Relaxed crystal structures

Ta3Re4Al (I4/mmm), relaxed in r2SCAN:
{"group": "I4/mmm", "cell": {"a": 4.476, "c": 12.575}, "sites": [["Al", "2a", 0, 0, 0], ["Ta", "2b", 0, 0, 0.5], ["Ta", "4e", 0, 0, 0.2468], ["Re", "8g", 0, 0.5, 0.1254]]}

Ta3Re4Al (I4/mmm), relaxed in PBEsol:
{"group": "I4/mmm", "cell": {"a": 4.454, "c": 12.527}, "sites": [["Al", "2a", 0, 0, 0], ["Ta", "2b", 0, 0, 0.5], ["Ta", "4e", 0, 0, 0.2471], ["Re", "8g", 0, 0.5, 0.1253]]}

Ta2WRe4Al (I4/mmm), relaxed in r2SCAN:
{"group": "I4/mmm", "cell": {"a": 4.459, "c": 12.478}, "sites": [["Al", "2a", 0, 0, 0], ["W", "2b", 0, 0, 0.5], ["Ta", "4e", 0, 0, 0.2462], ["Re", "8g", 0, 0.5, 0.1232]]}

V3Re4Al (I4/mmm), relaxed in r2SCAN:
{"group": "I4/mmm", "cell": {"a": 4.286, "c": 12.063}, "sites": [["Al", "2a", 0, 0, 0], ["V", "2b", 0, 0, 0.5], ["V", "4e", 0, 0, 0.2468], ["Re", "8g", 0, 0.5, 0.1282]]}

V3Re2Os2Al (I4/mmm), relaxed in r2SCAN:
{"group": "I4/mmm", "cell": {"a": 4.257, "c": 24.158}, "sites": [["V", "2a", 0, 0, 0], ["V", "2b", 0, 0, 0.5], ["Os", "8g", 0, 0.5, 0.0609], ["Al", "4e", 0, 0, 0.1233], ["V", "4e", 0, 0, 0.3717], ["Re", "8g", 0, 0.5, 0.1882], ["V", "4e", 0, 0, 0.2478]]}

V2WRe4Al (I4/mmm), relaxed in r2SCAN:
{"group": "I4/mmm", "cell": {"a": 4.324, "c": 12.206}, "sites": [["Al", "2a", 0, 0, 0], ["W", "2b", 0, 0, 0.5], ["V", "4e", 0, 0, 0.2459], ["Re", "8g", 0, 0.5, 0.1296]]}

V3WRe5Al (I4/mmm), relaxed in r2SCAN:
{"group": "I4/mmm", "cell": {"a": 4.306, "c": 30.568}, "sites": [["V", "2a", 0, 0, 0], ["V", "2b", 0, 0, 0.5], ["Re", "8g", 0, 0.5, 0.0484], ["Al", "4e", 0, 0, 0.1], ["W", "4e", 0, 0, 0.3995], ["Re", "8g", 0, 0.5, 0.1525], ["V", "4e", 0, 0, 0.1995], ["V", "4e", 0, 0, 0.2979], ["Re", "4d", 0, 0.5, 0.25]]}

V3W2Re2Os2Al (I4/mmm), relaxed in r2SCAN:
{"group": "I4/mmm", "cell": {"a": 4.301, "c": 30.637}, "sites": [["V", "2a", 0, 0, 0], ["V", "2b", 0, 0, 0.5], ["Re", "8g", 0, 0.5, 0.0489], ["Al", "4e", 0, 0, 0.1006], ["W", "4e", 0, 0, 0.401], ["Os", "8g", 0, 0.5, 0.1515], ["V", "4e", 0, 0, 0.1993], ["V", "4e", 0, 0, 0.2987], ["W", "4d", 0, 0.5, 0.25]]}

V3WRe3Os2Al (I4/mmm), relaxed in r2SCAN:
{"group": "I4/mmm", "cell": {"a": 4.287, "c": 30.548}, "sites": [["V", "2a", 0, 0, 0], ["V", "2b", 0, 0, 0.5], ["Re", "8g", 0, 0.5, 0.0493], ["Al", "4e", 0, 0, 0.1011], ["W", "4e", 0, 0, 0.401], ["Os", "8g", 0, 0.5, 0.1521], ["V", "4e", 0, 0, 0.2005], ["V", "4e", 0, 0, 0.2976], ["Re", "4d", 0, 0.5, 0.25]]}

V5W3Re10Al2 (I4/mmm), relaxed in r2SCAN:
{"group": "I4/mmm", "cell": {"a": 4.325, "c": 30.675}, "sites": [["W", "2a", 0, 0, 0], ["V", "2b", 0, 0, 0.5], ["Re", "8g", 0, 0.5, 0.0499], ["Al", "4e", 0, 0, 0.1014], ["W", "4e", 0, 0, 0.3981], ["Re", "8g", 0, 0.5, 0.1531], ["V", "4e", 0, 0, 0.1997], ["V", "4e", 0, 0, 0.2974], ["Re", "4d", 0, 0.5, 0.25]]}

V3CrRe5Al (I4/mmm), relaxed in r2SCAN:
{"group": "I4/mmm", "cell": {"a": 4.271, "c": 30.018}, "sites": [["V", "2a", 0, 0, 0], ["V", "2b", 0, 0, 0.5], ["Re", "8g", 0, 0.5, 0.0494], ["Al", "4e", 0, 0, 0.0996], ["Cr", "4e", 0, 0, 0.4001], ["Re", "8g", 0, 0.5, 0.1504], ["V", "4e", 0, 0, 0.1984], ["V", "4e", 0, 0, 0.299], ["Re", "4d", 0, 0.5, 0.25]]}

V3WRe4OsAl (I4/mmm), relaxed in r2SCAN:
{"group": "I4/mmm", "cell": {"a": 4.299, "c": 30.568}, "sites": [["V", "2a", 0, 0, 0], ["V", "2b", 0, 0, 0.5], ["Re", "8g", 0, 0.5, 0.0488], ["Al", "4e", 0, 0, 0.1003], ["W", "4e", 0, 0, 0.3999], ["Re", "8g", 0, 0.5, 0.1532], ["V", "4e", 0, 0, 0.1989], ["V", "4e", 0, 0, 0.2986], ["Os", "4d", 0, 0.5, 0.25]]}

V3WRe5Al (I4/mmm), relaxed in LDA:
{"group": "I4/mmm", "cell": {"a": 4.255, "c": 30.286}, "sites": [["V", "2a", 0, 0, 0], ["V", "2b", 0, 0, 0.5], ["Re", "8g", 0, 0.5, 0.0483], ["Al", "4e", 0, 0, 0.1002], ["W", "4e", 0, 0, 0.3994], ["Re", "8g", 0, 0.5, 0.1527], ["V", "4e", 0, 0, 0.1999], ["V", "4e", 0, 0, 0.2978], ["Re", "4d", 0, 0.5, 0.25]]}

V3WRe5Al (P4mm), relaxed in r2SCAN:
{"group": "P4mm", "cell": {"a": 3.054, "c": 15.226}, "sites": [["Al", "1a", 0, 0, 0], ["Re", "1b", 0.5, 0.5, 0.1056], ["W", "1a", 0, 0, 0.204], ["Re", "1b", 0.5, 0.5, 0.3118], ["V", "1a", 0, 0, 0.4096], ["Re", "1b", 0.5, 0.5, 0.5078], ["V", "1a", 0, 0, 0.6077], ["Re", "1b", 0.5, 0.5, 0.7042], ["V", "1a", 0, 0, 0.806], ["Re", "1b", 0.5, 0.5, 0.8976]]}
